Relaxed structures from a DFT study of HF adsorbed on bare tetragonal SrTiO3(001), TiO2-ended

They can include metastable forms and reference structures, such as a clean host or a free molecule. Learned potentials proposed many of the starting structures, and made any amorphous part.

A slab (FHO64Sr16Ti24), relaxed in r2SCAN+rVV10 with the first 40 atoms held:
106
Lattice="11.0046 0 0 0 11.0046 0 0 0 25" pbc="T T F"
O 1.368 1.44 5.019
O 4.113 1.425 5.011
O 6.871 1.44 5.019
O 9.615 1.425 5.011
O 1.376 4.192 5.007
O 4.133 4.176 5
O 6.878 4.192 5.007
O 9.636 4.176 5
O 1.368 6.943 5.019
O 4.113 6.928 5.011
O 6.871 6.943 5.019
O 9.615 6.928 5.011
O 1.376 9.694 5.007
O 4.133 9.679 5
O 6.878 9.694 5.007
O 9.636 9.679 5
Ti 2.747 2.672 5.094
Ti 8.249 2.672 5.094
Ti 5.495 5.42 5.092
Ti 10.997 5.42 5.092
Ti 2.747 8.175 5.094
Ti 8.249 8.175 5.094
Ti 5.495 10.922 5.092
Ti 10.997 10.922 5.092
Sr -0.001 2.709 6.84
Sr 5.502 2.709 6.84
Sr 2.739 5.46 6.839
Sr 8.241 5.46 6.839
Sr -0.001 8.211 6.84
Sr 5.502 8.211 6.84
Sr 2.739 10.963 6.839
Sr 8.241 10.963 6.839
O 5.492 0.015 6.94
O 10.994 0.015 6.94
O 2.755 2.787 6.94
O 8.258 2.787 6.94
O 5.492 5.518 6.94
O 10.994 5.518 6.94
O 2.755 8.29 6.94
O 8.258 8.29 6.94
O 6.987 6.804 8.848
O 1.473 1.274 8.857
O 6.991 1.297 8.871
O 4.249 1.496 8.897
O 9.738 1.51 8.908
Ti 8.255 2.681 8.892
O 1.26 4.051 8.9
O 6.771 4.054 8.903
O 9.516 4.263 8.906
Ti 5.486 5.436 8.887
Ti 10.979 5.437 8.888
O 1.481 6.799 8.882
O 4.231 7.018 8.889
O 9.735 7.016 8.893
Ti 2.743 8.181 8.887
Ti 8.233 8.197 8.88
O 1.265 9.544 8.89
O 6.781 9.554 8.893
O 4.021 9.761 8.924
O 9.528 9.766 8.947
Ti 11.003 10.948 8.887
Ti 5.463 10.966 8.884
Ti 2.727 2.691 8.994
O 4.028 4.265 8.951
O 5.536 0.004 10.847
O 2.699 2.677 10.844
O 8.245 2.737 10.847
O 10.999 5.522 10.845
O 5.562 5.584 10.844
O 0.068 0.03 10.877
Sr 2.741 0.035 10.918
Sr 8.202 0.001 10.905
Sr 5.455 2.754 10.938
Sr 2.721 5.471 10.949
Sr 8.25 5.494 10.91
O 8.215 8.212 10.854
Sr 10.994 8.231 10.905
O 2.731 8.251 10.852
Sr 5.465 8.287 10.9
Sr 0.026 2.752 10.966
Ti 5.477 0.081 12.693
O 4.146 1.335 12.743
Ti 8.222 2.825 12.686
O 1.387 4.057 12.731
O 4.164 4.138 12.674
Ti 5.49 5.592 12.676
Ti 10.978 5.571 12.694
Ti 2.729 8.315 12.69
Ti 8.163 8.257 12.685
O 9.64 9.576 12.746
Ti 10.858 10.945 12.698
O 6.902 1.329 12.788
O 9.688 1.333 12.766
O 6.891 4.092 12.759
O 9.638 4.078 12.758
O 1.391 6.816 12.778
O 4.155 6.848 12.78
O 6.909 6.841 12.839
O 9.647 6.836 12.777
O 1.388 9.575 12.825
O 4.13 9.598 12.762
O 6.902 9.578 12.779
Ti 2.813 2.941 13.037
O 1.466 1.198 13.08
H 2.09 0.62 13.545
F 2.9 2.855 14.817

A slab (FHO64Sr16Ti24), relaxed in r2SCAN+rVV10 with the first 40 atoms held:
106
Lattice="11.0046 0 0 0 11.0046 0 0 0 25" pbc="T T F"
O 1.368 1.44 5.019
O 4.113 1.425 5.011
O 6.871 1.44 5.019
O 9.615 1.425 5.011
O 1.376 4.192 5.007
O 4.133 4.176 5
O 6.878 4.192 5.007
O 9.636 4.176 5
O 1.368 6.943 5.019
O 4.113 6.928 5.011
O 6.871 6.943 5.019
O 9.615 6.928 5.011
O 1.376 9.694 5.007
O 4.133 9.679 5
O 6.878 9.694 5.007
O 9.636 9.679 5
Ti 2.747 2.672 5.094
Ti 8.249 2.672 5.094
Ti 5.495 5.42 5.092
Ti 10.997 5.42 5.092
Ti 2.747 8.175 5.094
Ti 8.249 8.175 5.094
Ti 5.495 10.922 5.092
Ti 10.997 10.922 5.092
Sr -0.001 2.709 6.84
Sr 5.502 2.709 6.84
Sr 2.739 5.46 6.839
Sr 8.241 5.46 6.839
Sr -0.001 8.211 6.84
Sr 5.502 8.211 6.84
Sr 2.739 10.963 6.839
Sr 8.241 10.963 6.839
O 5.492 0.015 6.94
O 10.994 0.015 6.94
O 2.755 2.787 6.94
O 8.258 2.787 6.94
O 5.492 5.518 6.94
O 10.994 5.518 6.94
O 2.755 8.29 6.94
O 8.258 8.29 6.94
O 1.495 1.29 8.881
O 6.998 1.288 8.883
O 4.248 1.531 8.896
O 9.746 1.533 8.904
Ti 2.747 2.672 8.895
Ti 8.246 2.672 8.895
O 1.254 4.04 8.891
O 6.755 4.039 8.88
O 4.003 4.283 8.905
O 9.507 4.282 8.915
Ti 5.48 5.419 8.896
Ti 10.982 5.424 8.898
O 1.498 6.793 8.874
O 6.997 6.792 8.891
O 4.249 7.03 8.905
O 9.749 7.033 8.894
Ti 2.747 8.172 8.894
Ti 8.249 8.173 8.898
O 1.253 9.544 8.897
O 6.755 9.543 8.89
O 4.002 9.784 8.905
O 9.507 9.787 8.901
Ti 5.478 10.924 8.894
Ti 10.982 10.925 8.892
O 5.517 0.013 10.849
O 2.754 2.758 10.849
O 0.037 5.532 10.846
O 8.264 8.283 10.846
O 0.014 0.02 10.851
Sr 10.987 2.734 10.943
O 8.226 2.775 10.856
Sr 2.717 5.478 10.947
O 5.532 5.486 10.856
Sr 5.48 8.232 10.945
Sr 10.977 8.229 10.945
O 2.749 8.261 10.85
Sr 2.722 10.985 10.945
Sr 8.222 10.972 10.942
Sr 5.479 2.727 10.95
Sr 8.223 5.475 10.951
Ti 2.668 2.741 12.7
Ti 8.206 2.695 12.701
O 9.707 4.125 12.732
Ti 5.414 5.49 12.703
Ti 10.92 5.494 12.699
O 6.908 6.913 12.74
Ti 2.672 8.239 12.696
Ti 8.168 8.24 12.7
Ti 5.418 10.988 12.697
Ti 10.942 10.977 12.693
O 1.41 1.398 12.782
O 4.163 1.359 12.773
O 6.909 1.409 12.773
O 9.655 1.38 12.771
O 1.447 4.143 12.779
O 4.202 4.113 12.767
O 1.417 6.905 12.791
O 4.161 6.864 12.767
O 9.664 6.871 12.752
O 4.187 9.62 12.77
O 9.695 9.637 12.775
O 1.431 9.652 12.774
O 6.942 9.651 12.782
O 6.987 4.186 12.884
H 7.612 4.861 14.2
F 7.877 5.16 15.075

A slab (FHO64Sr16Ti24), relaxed in r2SCAN+rVV10 with the first 40 atoms held:
106
Lattice="11.0046 0 0 0 11.0046 0 0 0 25" pbc="T T F"
O 1.368 1.44 5.019
O 4.113 1.425 5.011
O 6.871 1.44 5.019
O 9.615 1.425 5.011
O 1.376 4.192 5.007
O 4.133 4.176 5
O 6.878 4.192 5.007
O 9.636 4.176 5
O 1.368 6.943 5.019
O 4.113 6.928 5.011
O 6.871 6.943 5.019
O 9.615 6.928 5.011
O 1.376 9.694 5.007
O 4.133 9.679 5
O 6.878 9.694 5.007
O 9.636 9.679 5
Ti 2.747 2.672 5.094
Ti 8.249 2.672 5.094
Ti 5.495 5.42 5.092
Ti 10.997 5.42 5.092
Ti 2.747 8.175 5.094
Ti 8.249 8.175 5.094
Ti 5.495 10.922 5.092
Ti 10.997 10.922 5.092
Sr -0.001 2.709 6.84
Sr 5.502 2.709 6.84
Sr 2.739 5.46 6.839
Sr 8.241 5.46 6.839
Sr -0.001 8.211 6.84
Sr 5.502 8.211 6.84
Sr 2.739 10.963 6.839
Sr 8.241 10.963 6.839
O 5.492 0.015 6.94
O 10.994 0.015 6.94
O 2.755 2.787 6.94
O 8.258 2.787 6.94
O 5.492 5.518 6.94
O 10.994 5.518 6.94
O 2.755 8.29 6.94
O 8.258 8.29 6.94
O 6.989 6.804 8.85
O 1.476 1.275 8.858
O 6.995 1.297 8.873
O 4.252 1.498 8.894
O 9.742 1.513 8.903
Ti 8.253 2.676 8.893
O 1.261 4.052 8.903
O 6.772 4.055 8.907
O 9.517 4.265 8.906
Ti 5.483 5.433 8.886
Ti 10.975 5.435 8.888
O 1.483 6.799 8.882
O 4.233 7.019 8.887
O 9.737 7.018 8.89
Ti 2.74 8.178 8.889
Ti 8.23 8.194 8.88
O 1.266 9.546 8.894
O 6.782 9.554 8.894
O 4.023 9.762 8.924
O 9.53 9.768 8.947
Ti 10.999 10.946 8.887
Ti 5.459 10.963 8.885
Ti 2.725 2.687 8.994
O 4.03 4.266 8.951
O 5.54 0.011 10.847
O 2.706 2.682 10.845
O 8.259 2.741 10.847
O 11.003 5.531 10.846
O 5.564 5.593 10.844
O 0.07 0.04 10.875
Sr 2.728 0.02 10.919
Sr 5.444 2.74 10.939
Sr 2.713 5.462 10.943
Sr 8.236 5.48 10.907
O 8.226 8.216 10.854
Sr 10.979 8.222 10.904
O 2.741 8.255 10.851
Sr 5.458 8.281 10.9
Sr 8.196 10.996 10.907
Sr 0.023 2.746 10.965
Ti 5.412 0.015 12.693
O 4.169 1.357 12.748
Ti 8.163 2.759 12.687
O 1.408 4.081 12.73
O 4.177 4.151 12.676
Ti 10.911 5.508 12.694
Ti 5.493 5.595 12.674
Ti 2.663 8.244 12.692
Ti 8.168 8.26 12.686
O 9.654 9.593 12.746
Ti 10.868 10.954 12.699
O 6.94 1.365 12.79
O 9.713 1.36 12.772
O 6.913 4.113 12.754
O 9.675 4.118 12.761
O 1.429 6.854 12.779
O 4.18 6.873 12.785
O 6.923 6.854 12.837
O 9.671 6.862 12.783
O 1.415 9.604 12.821
O 4.168 9.634 12.763
O 6.926 9.602 12.777
Ti 2.82 2.95 13.041
O 1.484 1.219 13.075
H 2.103 0.633 13.536
F 2.91 2.872 14.82

A slab (FHO64Sr16Ti24), relaxed in r2SCAN+rVV10 with the first 40 atoms held:
106
Lattice="11.0046 0 0 0 11.0046 0 0 0 25" pbc="T T F"
O 1.368 1.44 5.019
O 4.113 1.425 5.011
O 6.871 1.44 5.019
O 9.615 1.425 5.011
O 1.376 4.192 5.007
O 4.133 4.176 5
O 6.878 4.192 5.007
O 9.636 4.176 5
O 1.368 6.943 5.019
O 4.113 6.928 5.011
O 6.871 6.943 5.019
O 9.615 6.928 5.011
O 1.376 9.694 5.007
O 4.133 9.679 5
O 6.878 9.694 5.007
O 9.636 9.679 5
Ti 2.747 2.672 5.094
Ti 8.249 2.672 5.094
Ti 5.495 5.42 5.092
Ti 10.997 5.42 5.092
Ti 2.747 8.175 5.094
Ti 8.249 8.175 5.094
Ti 5.495 10.922 5.092
Ti 10.997 10.922 5.092
Sr -0.001 2.709 6.84
Sr 5.502 2.709 6.84
Sr 2.739 5.46 6.839
Sr 8.241 5.46 6.839
Sr -0.001 8.211 6.84
Sr 5.502 8.211 6.84
Sr 2.739 10.963 6.839
Sr 8.241 10.963 6.839
O 5.492 0.015 6.94
O 10.994 0.015 6.94
O 2.755 2.787 6.94
O 8.258 2.787 6.94
O 5.492 5.518 6.94
O 10.994 5.518 6.94
O 2.755 8.29 6.94
O 8.258 8.29 6.94
O 1.495 1.29 8.892
O 7 1.292 8.873
O 4.247 1.531 8.895
O 9.751 1.529 8.904
Ti 2.747 2.671 8.899
Ti 8.25 2.67 8.895
O 1.252 4.042 8.89
O 6.755 4.042 8.897
O 4.004 4.286 8.9
O 9.504 4.283 8.905
Ti 5.481 5.422 8.893
Ti 10.981 5.423 8.894
O 1.496 6.792 8.883
O 6.997 6.793 8.881
O 4.243 7.037 8.904
O 9.751 7.035 8.896
Ti 2.744 8.175 8.895
Ti 8.249 8.175 8.895
O 1.252 9.542 8.881
O 6.756 9.543 8.891
O 4.004 9.786 8.916
O 9.504 9.786 8.906
Ti 5.48 10.926 8.899
Ti 10.982 10.922 8.896
O 5.541 0.031 10.846
O 2.762 2.783 10.846
O 0.015 5.517 10.849
O 8.256 8.262 10.849
Sr 5.475 2.727 10.946
Sr 10.983 2.73 10.947
O 8.252 2.76 10.85
Sr 2.721 5.471 10.942
O 5.516 5.524 10.851
Sr 8.226 5.483 10.946
Sr 5.486 8.237 10.944
O 2.723 8.279 10.857
O 0.03 10.99 10.857
Sr 8.22 10.981 10.948
Sr 10.982 8.23 10.95
Sr 2.721 10.978 10.953
O 1.407 1.413 12.741
O 4.163 1.373 12.748
Ti 2.667 2.738 12.701
Ti 8.175 2.737 12.697
Ti 5.441 5.475 12.694
Ti 10.921 5.486 12.697
Ti 2.705 8.199 12.703
Ti 8.171 8.243 12.7
O 4.205 9.63 12.73
Ti 5.419 10.997 12.7
Ti 10.917 10.994 12.704
O 6.921 1.405 12.793
O 9.664 1.365 12.769
O 4.192 4.137 12.776
O 9.689 4.121 12.77
O 1.439 4.151 12.781
O 6.934 4.152 12.774
O 1.408 6.913 12.774
O 4.154 6.886 12.772
O 6.913 6.902 12.783
O 9.666 6.865 12.773
O 6.949 9.647 12.779
O 9.704 9.619 12.767
O 1.486 9.691 12.886
H 2.132 10.387 14.19
F 2.416 10.689 15.057

A slab (FHO64Sr16Ti24), relaxed in r2SCAN+rVV10 with the first 40 atoms held:
106
Lattice="11.0046 0 0 0 11.0046 0 0 0 25" pbc="T T F"
O 1.368 1.44 5.019
O 4.113 1.425 5.011
O 6.871 1.44 5.019
O 9.615 1.425 5.011
O 1.376 4.192 5.007
O 4.133 4.176 5
O 6.878 4.192 5.007
O 9.636 4.176 5
O 1.368 6.943 5.019
O 4.113 6.928 5.011
O 6.871 6.943 5.019
O 9.615 6.928 5.011
O 1.376 9.694 5.007
O 4.133 9.679 5
O 6.878 9.694 5.007
O 9.636 9.679 5
Ti 2.747 2.672 5.094
Ti 8.249 2.672 5.094
Ti 5.495 5.42 5.092
Ti 10.997 5.42 5.092
Ti 2.747 8.175 5.094
Ti 8.249 8.175 5.094
Ti 5.495 10.922 5.092
Ti 10.997 10.922 5.092
Sr -0.001 2.709 6.84
Sr 5.502 2.709 6.84
Sr 2.739 5.46 6.839
Sr 8.241 5.46 6.839
Sr -0.001 8.211 6.84
Sr 5.502 8.211 6.84
Sr 2.739 10.963 6.839
Sr 8.241 10.963 6.839
O 5.492 0.015 6.94
O 10.994 0.015 6.94
O 2.755 2.787 6.94
O 8.258 2.787 6.94
O 5.492 5.518 6.94
O 10.994 5.518 6.94
O 2.755 8.29 6.94
O 8.258 8.29 6.94
O 1.489 1.294 8.891
O 6.989 1.292 8.895
O 4.242 1.531 8.899
O 9.741 1.532 8.886
Ti 2.756 2.668 8.899
Ti 8.258 2.666 8.893
O 1.248 4.045 8.89
O 6.753 4.043 8.897
O 4.001 4.284 8.9
O 9.501 4.282 8.904
Ti 5.486 5.418 8.896
Ti 10.987 5.415 8.895
O 1.494 6.799 8.902
O 6.995 6.795 8.887
O 4.247 7.035 8.888
O 9.747 7.032 8.888
Ti 2.763 8.17 8.898
Ti 8.262 8.168 8.895
O 1.25 9.546 8.91
O 6.752 9.545 8.902
O 3.999 9.788 8.888
O 9.501 9.784 8.896
Ti 5.486 10.917 8.893
Ti 10.989 10.918 8.898
O 10.972 0.038 10.846
O 2.736 2.79 10.847
O 5.497 5.534 10.849
O 8.258 8.27 10.849
O 5.476 0.004 10.857
Sr 0.002 2.705 10.942
Sr 5.498 2.716 10.945
O 8.247 2.767 10.851
Sr 2.743 5.456 10.949
Sr 8.24 5.46 10.946
O 10.996 5.527 10.851
Sr 0.003 8.21 10.946
O 2.786 8.288 10.856
Sr 2.747 10.963 10.946
Sr 8.255 10.96 10.941
Sr 5.508 8.212 10.954
O 4.108 1.442 12.749
Ti 2.745 2.663 12.7
Ti 8.265 2.68 12.695
Ti 5.498 5.419 12.699
Ti 11.001 5.418 12.696
Ti 2.75 8.161 12.704
Ti 8.26 8.165 12.699
O 1.352 9.678 12.726
Ti -0.001 10.918 12.698
Ti 5.54 10.955 12.701
O 1.362 1.431 12.754
O 6.854 1.425 12.776
O 9.6 1.428 12.787
O 1.361 4.188 12.783
O 4.124 4.187 12.773
O 6.868 4.182 12.774
O 9.62 4.17 12.771
O 1.373 6.934 12.767
O 4.121 6.94 12.781
O 6.877 6.937 12.776
O 9.619 6.924 12.785
O 6.857 9.681 12.76
O 9.62 9.681 12.78
O 4.084 9.729 12.884
H 3.394 10.341 14.211
F 3.083 10.577 15.088

A slab (FHO64Sr16Ti24), relaxed in r2SCAN+rVV10 with the first 40 atoms held:
106
Lattice="11.0046 0 0 0 11.0046 0 0 0 25" pbc="T T F"
O 1.368 1.44 5.019
O 4.113 1.425 5.011
O 6.871 1.44 5.019
O 9.615 1.425 5.011
O 1.376 4.192 5.007
O 4.133 4.176 5
O 6.878 4.192 5.007
O 9.636 4.176 5
O 1.368 6.943 5.019
O 4.113 6.928 5.011
O 6.871 6.943 5.019
O 9.615 6.928 5.011
O 1.376 9.694 5.007
O 4.133 9.679 5
O 6.878 9.694 5.007
O 9.636 9.679 5
Ti 2.747 2.672 5.094
Ti 8.249 2.672 5.094
Ti 5.495 5.42 5.092
Ti 10.997 5.42 5.092
Ti 2.747 8.175 5.094
Ti 8.249 8.175 5.094
Ti 5.495 10.922 5.092
Ti 10.997 10.922 5.092
Sr -0.001 2.709 6.84
Sr 5.502 2.709 6.84
Sr 2.739 5.46 6.839
Sr 8.241 5.46 6.839
Sr -0.001 8.211 6.84
Sr 5.502 8.211 6.84
Sr 2.739 10.963 6.839
Sr 8.241 10.963 6.839
O 5.492 0.015 6.94
O 10.994 0.015 6.94
O 2.755 2.787 6.94
O 8.258 2.787 6.94
O 5.492 5.518 6.94
O 10.994 5.518 6.94
O 2.755 8.29 6.94
O 8.258 8.29 6.94
O 1.476 1.275 8.885
O 7 1.291 8.881
O 4.253 1.501 8.901
O 9.743 1.518 8.945
Ti 8.254 2.67 8.891
O 6.761 4.046 8.886
O 1.25 4.051 8.889
O 4.019 4.282 8.902
O 9.505 4.276 8.899
Ti 5.491 5.42 8.886
Ti 10.974 5.426 8.888
O 1.491 6.8 8.909
O 6.99 6.802 8.875
O 4.23 7.035 8.939
O 9.742 7.027 8.892
Ti 2.744 8.179 8.9
Ti 8.241 8.196 8.884
O 1.254 9.538 8.855
O 6.769 9.545 8.885
O 4.01 9.774 8.908
O 9.513 9.779 8.913
Ti 0.003 10.93 8.891
Ti 5.464 10.943 8.886
Ti 2.738 2.69 8.973
O 2.75 2.761 10.813
O 5.556 5.527 10.845
O 10.994 5.523 10.847
O 5.543 10.991 10.848
Sr 2.742 0.052 10.914
Sr 5.421 2.713 10.936
O 8.226 2.786 10.852
Sr 2.718 5.402 10.941
Sr 8.235 5.493 10.913
Sr 5.503 8.246 10.924
Sr 10.968 8.211 10.894
O 8.257 8.265 10.85
O 2.686 8.372 10.885
O 0.087 10.926 10.882
Sr 8.209 10.971 10.91
Sr 0.044 2.741 10.963
Ti 5.42 0.002 12.696
Ti 10.884 0.029 12.71
O 4.162 1.347 12.719
O 9.638 1.362 12.736
Ti 8.171 2.74 12.675
O 1.413 4.165 12.741
O 4.191 4.154 12.71
Ti 5.487 5.422 12.674
Ti 10.909 5.484 12.693
O 4.133 6.885 12.74
Ti 2.786 8.124 12.704
Ti 8.172 8.239 12.701
O 1.395 1.385 12.754
O 6.91 1.417 12.79
O 9.676 4.113 12.774
O 6.924 4.168 12.796
O 6.895 6.919 12.783
O 9.647 6.854 12.775
O 1.379 6.972 12.769
O 4.187 9.632 12.808
O 9.758 9.599 12.782
O 6.974 9.658 12.789
Ti 2.643 2.754 13.022
O 1.548 9.772 13.235
H 2.185 10.419 13.576
F 2.787 2.751 14.795
